Relaxed crystal structures

LiNbN2 (R-3m), relaxed in r2SCAN:
{"group": "R-3m", "cell": {"a": 3.086, "c": 15.137}, "sites": [["Li", "3a", 0, 0, 0], ["Nb", "3b", 0, 0, 0.5], ["N", "6c", 0, 0, 0.2396]]}

ScCrN2 (R-3m), relaxed in r2SCAN:
{"group": "R-3m", "cell": {"a": 3.064, "c": 14.708}, "sites": [["Sc", "3a", 0, 0, 0], ["Cr", "3b", 0, 0, 0.5], ["N", "6c", 0, 0, 0.2449]]}

AlCrN2 (R-3m), relaxed in r2SCAN:
{"group": "R-3m", "cell": {"a": 2.88, "c": 14.336}, "sites": [["Al", "3a", 0, 0, 0], ["Cr", "3b", 0, 0, 0.5], ["N", "6c", 0, 0, 0.2537]]}

CoScN2 (R-3m), relaxed in r2SCAN:
{"group": "R-3m", "cell": {"a": 3.046, "c": 13.751}, "sites": [["Sc", "3a", 0, 0, 0], ["Co", "3b", 0, 0, 0.5], ["N", "6c", 0, 0, 0.2398]]}
